Relaxed structures: Fm-3m Mg2Si(110) on Pm-3m CsBr(110)

2 cells of Mg2Si(110) on 2 of CsBr(110), with [1-12] along [1-11]; the film is strained by −4.5% and −4.5% in the plane and +2.2% along its normal. The learned potential PET-MAD placed the film on the substrate, for up to three pairs of terminations. DFT then relaxed up to 6 Å on each side of the interface, with the rest of the substrate held and the rest of the film rigid, and the same atoms of each slab alone.

The interface (12 Br, 12 Cs, 40 Mg and 20 Si atoms), relaxed in r2SCAN+rVV10:
84
Lattice="4.2709 6.04 0 -4.2709 6.04 0 0 0 53.76" pbc="T T F"
Cs 0 3.019 7.45
Br -2.136 6.035 7.437
Br 2.135 6.035 7.437
Cs 0 9.059 7.45
Br 2.127 3.018 10.454
Cs -4.26 6.049 10.46
Cs 0.011 6.049 10.46
Br 2.127 9.058 10.454
Cs 0 3.02 13.49
Br -2.135 6.04 13.49
Br 2.135 6.04 13.49
Cs 0 9.06 13.49
Cs 0 0 16.51
Br -2.135 3.02 16.51
Br 2.135 3.02 16.51
Cs 0 6.04 16.51
Br -2.131 6.042 19.471
Br 2.14 6.039 19.471
Cs 0.003 3.02 19.624
Cs 0.005 9.06 19.62
Cs -4.264 6.039 22.414
Cs 0.007 6.042 22.414
Br -2.126 3.02 22.979
Br -2.127 9.06 22.998
Mg -2.125 4.559 25.754
Mg 2.146 4.559 25.751
Si -4.261 6.035 25.785
Si 0.01 6.036 25.785
Mg -2.125 7.511 25.755
Mg 2.146 7.51 25.757
Mg 0.011 1.468 28.038
Si -2.125 3.016 27.981
Mg 0.011 4.564 28.037
Mg 0.01 7.509 28.038
Si -2.125 9.056 27.98
Mg 0.01 10.603 28.037
Mg -2.125 4.509 30.311
Mg 2.146 4.509 30.311
Si -4.26 6.036 30.332
Si 0.011 6.036 30.332
Mg -2.125 7.563 30.311
Mg 2.146 7.563 30.311
Mg 0.011 1.483 32.599
Si -2.124 3.016 32.599
Mg 0.011 4.548 32.599
Mg 0.011 7.523 32.599
Si -2.124 9.056 32.599
Mg 0.011 10.588 32.599
Mg -2.125 4.503 34.882
Mg 2.146 4.503 34.882
Si -4.26 6.036 34.882
Si 0.011 6.036 34.882
Mg -2.124 7.568 34.882
Mg 2.146 7.568 34.882
Mg 0.011 1.483 37.166
Si -2.124 3.016 37.165
Mg 0.011 4.548 37.166
Mg 0.011 7.523 37.166
Si -2.124 9.056 37.165
Mg 0.011 10.588 37.166
Mg -2.125 4.503 39.449
Mg 2.146 4.503 39.449
Si -4.26 6.036 39.449
Si 0.011 6.036 39.449
Mg -2.124 7.568 39.449
Mg 2.146 7.568 39.449
Mg 0.011 1.483 41.733
Si -2.124 3.016 41.732
Mg 0.011 4.548 41.733
Mg 0.011 7.523 41.733
Si -2.124 9.056 41.732
Mg 0.011 10.588 41.733
Mg -2.123 4.479 44.032
Mg 2.148 4.479 44.032
Si -4.258 6.037 44.033
Si 0.013 6.037 44.033
Mg -2.123 7.593 44.034
Mg 2.148 7.593 44.034
Mg 0.011 1.567 46.221
Mg 0.011 4.461 46.217
Mg 0.011 7.607 46.221
Mg 0.011 10.501 46.217
Si -2.126 3.015 46.34
Si -2.126 9.055 46.34

The strained slab of Fm-3m Mg2Si(110) alone (40 Mg and 20 Si atoms), relaxed in r2SCAN+rVV10:
60
Lattice="4.2709 6.04 0 -4.2709 6.04 0 0 0 34.56" pbc="T T F"
Si -4.257 6.035 6.952
Si 0.014 6.035 6.952
Mg -2.122 4.592 7.065
Mg 2.149 4.592 7.065
Mg -2.122 7.477 7.066
Mg 2.149 7.477 7.066
Mg 0.013 1.458 9.275
Si -2.122 3.014 9.253
Mg 0.013 4.57 9.274
Mg 0.013 7.498 9.275
Si -2.122 9.054 9.253
Mg 0.013 10.61 9.274
Mg -2.123 4.508 11.568
Mg 2.148 4.508 11.568
Si -4.258 6.034 11.572
Si 0.012 6.034 11.572
Mg -2.123 7.56 11.568
Mg 2.148 7.56 11.568
Mg 0.011 1.481 13.844
Si -2.124 3.014 13.844
Mg 0.011 4.546 13.845
Mg 0.011 7.521 13.844
Si -2.124 9.054 13.844
Mg 0.011 10.586 13.845
Mg -2.125 4.501 16.128
Mg 2.146 4.501 16.128
Si -4.26 6.034 16.128
Si 0.011 6.034 16.128
Mg -2.124 7.566 16.128
Mg 2.147 7.566 16.128
Mg 0.011 1.481 18.411
Si -2.124 3.014 18.411
Mg 0.011 4.546 18.411
Mg 0.011 7.521 18.411
Si -2.124 9.054 18.411
Mg 0.011 10.586 18.411
Mg -2.125 4.501 20.695
Mg 2.146 4.501 20.695
Si -4.26 6.034 20.695
Si 0.011 6.034 20.695
Mg -2.124 7.566 20.695
Mg 2.147 7.566 20.695
Mg 0.011 1.481 22.978
Si -2.124 3.014 22.978
Mg 0.011 4.546 22.978
Mg 0.011 7.521 22.978
Si -2.124 9.054 22.978
Mg 0.011 10.586 22.978
Mg -2.123 4.477 25.277
Mg 2.148 4.477 25.277
Si -4.258 6.035 25.279
Si 0.013 6.035 25.279
Mg -2.123 7.591 25.279
Mg 2.148 7.591 25.279
Mg 0.011 1.565 27.466
Mg 0.011 4.459 27.462
Mg 0.011 7.605 27.466
Mg 0.011 10.498 27.462
Si -2.126 3.013 27.585
Si -2.126 9.053 27.585
